Relaxed crystal structures

Al2Sb3 (P3m1), no spin, relaxed in r2SCAN+rVV10:
{"group": "P3m1", "cell": {"a": 4.356, "c": 18.001}, "sites": [["Sb", "1a", 0, 0, 0], ["Al", "1b", "1/3", "2/3", 0.0538], ["Sb", "1b", "1/3", "2/3", 0.2024], ["Al", "1c", "2/3", "1/3", 0.251], ["Sb", "1c", "2/3", "1/3", 0.3999], ["Al", "1a", 0, 0, 0.4486], ["Sb", "1a", 0, 0, 0.5977], ["Al", "1b", "1/3", "2/3", 0.646], ["Sb", "1b", "1/3", "2/3", 0.7945], ["Sb", "1c", "2/3", "1/3", 0.8751]]}

Al7Sb9 (P3m1), no spin, relaxed in r2SCAN+rVV10:
{"group": "P3m1", "cell": {"a": 4.356, "c": 28.662}, "sites": [["Sb", "1a", 0, 0, 0], ["Al", "1b", "1/3", "2/3", 0.034], ["Sb", "1b", "1/3", "2/3", 0.1272], ["Al", "1c", "2/3", "1/3", 0.1579], ["Sb", "1c", "2/3", "1/3", 0.2512], ["Al", "1a", 0, 0, 0.282], ["Sb", "1a", 0, 0, 0.3752], ["Al", "1b", "1/3", "2/3", 0.406], ["Sb", "1b", "1/3", "2/3", 0.4993], ["Al", "1c", "2/3", "1/3", 0.5301], ["Sb", "1c", "2/3", "1/3", 0.6234], ["Al", "1a", 0, 0, 0.6542], ["Sb", "1a", 0, 0, 0.7476], ["Al", "1b", "1/3", "2/3", 0.7781], ["Sb", "1b", "1/3", "2/3", 0.8712], ["Sb", "1c", "2/3", "1/3", 0.9219]]}

Al3Sb4 (R3m), relaxed in r2SCAN+rVV10:
{"group": "R3m", "cell": {"a": 4.356, "c": 75.315}, "sites": [["Sb", "3a", 0, 0, 0], ["Al", "3a", 0, 0, 0.3463], ["Sb", "3a", 0, 0, 0.3817], ["Al", "3a", 0, 0, 0.7267], ["Sb", "3a", 0, 0, 0.7622], ["Al", "3a", 0, 0, 0.1073], ["Sb", "3a", 0, 0, 0.1428], ["Al", "3a", 0, 0, 0.4878], ["Sb", "3a", 0, 0, 0.5233], ["Al", "3a", 0, 0, 0.8684], ["Sb", "3a", 0, 0, 0.9039], ["Al", "3a", 0, 0, 0.2489], ["Sb", "3a", 0, 0, 0.2843], ["Sb", "3a", 0, 0, 0.6369]]}

Al7Sb9 (F-43m), relaxed in r2SCAN+rVV10:
{"group": "F-43m", "cell": {"a": 12.47}, "sites": [["Al", "4a", 0, 0, 0], ["Al", "24g", -0.0018, 0.25, 0.25], ["Sb", "4b", 0.5, 0.5, 0.5], ["Sb", "16e", 0.3653, 0.3653, 0.3653], ["Sb", "16e", 0.8752, 0.8752, 0.8752]]}

AlSb (P-421m), relaxed in r2SCAN+rVV10:
{"group": "P-42_1m", "cell": {"a": 5.915, "c": 10.505}, "sites": [["Al", "2a", 0, 0, 0], ["Sb", "4e", 0.1709, 0.6709, 0.1444], ["Al", "4e", 0.3439, 0.8439, 0.3621], ["Sb", "2b", 0, 0, 0.5]]}

InAl2Sb3 (Amm2), relaxed in r2SCAN+rVV10:
{"group": "Amm2", "cell": {"a": 8.569, "b": 4.443, "c": 20.159}, "sites": [["In", "4c", 0.1635, 0, 0], ["Sb", "4c", 0.2393, 0, 0.579], ["Al", "2a", 0, 0, 0.664], ["Al", "2b", 0.5, 0, 0.6463], ["Sb", "2a", 0, 0, 0.242], ["Sb", "2b", 0.5, 0, 0.2186], ["Al", "4c", 0.272, 0, 0.3069], ["Sb", "4c", 0.3315, 0, 0.8789]]}

InAl5Sb6 (Cm), relaxed in r2SCAN+rVV10:
{"group": "Cm", "cell": {"a": 8.584, "b": 8.751, "c": 19.589, "beta": 96.3}, "sites": [["In", "2a", 0.1617, 0, 0], ["In", "2a", 0.83, 0, -0.0002], ["Sb", "4b", 0.2657, 0.2505, 0.0822], ["Al", "4b", 0.0355, 0.2602, 0.1617], ["Sb", "2a", 0.0553, 0, 0.2367], ["Sb", "2a", 0.5556, 0, 0.2447], ["Al", "2a", 0.3205, 0, 0.3213], ["Al", "2a", 0.8304, 0, 0.3199], ["Sb", "4b", 0.3452, 0.2517, 0.3995], ["Al", "4b", 0.1152, 0.2515, 0.4795], ["Sb", "2a", 0.1412, 0, 0.5577], ["Sb", "2a", 0.6291, 0, 0.559], ["Al", "2a", 0.4057, 0, 0.6436], ["Al", "2a", 0.9045, 0, 0.6329], ["Sb", "4b", 0.425, 0.2625, 0.717], ["Al", "4b", 0.1952, 0.2502, 0.7979], ["Sb", "2a", 0.2928, 0, 0.8728], ["Sb", "2a", 0.6349, 0, 0.8728]]}

AlSb (Cm), relaxed in r2SCAN+rVV10:
{"group": "Cm", "cell": {"a": 8.652, "b": 8.33, "c": 10.241, "beta": 102.62}, "sites": [["Al", "4b", 0, 0.1609, 0], ["Sb", "4b", 0.2882, 0.243, 0.1399], ["Al", "2a", 0.3419, 0, 0.3113], ["Al", "2a", 0.8133, 0, 0.2902], ["Sb", "2a", 0.1039, 0, 0.4471], ["Sb", "2a", 0.6334, 0, 0.4647], ["Al", "4b", 0.1561, 0.2438, 0.6169], ["Sb", "4b", 0.4456, 0.1766, 0.7667]]}

AlSb (Cm), relaxed in r2SCAN+rVV10:
{"group": "Cm", "cell": {"a": 8.146, "b": 8.658, "c": 7.231, "beta": 107.14}, "sites": [["Al", "2a", 0.162, 0, 0], ["Al", "2a", 0.8342, 0, -0.0102], ["Sb", "4b", 0.2878, 0.2608, 0.1976], ["Al", "4b", 0.0995, 0.2592, 0.4364], ["Sb", "2a", 0.2218, 0, 0.6501], ["Sb", "2a", 0.581, 0, 0.6586]]}
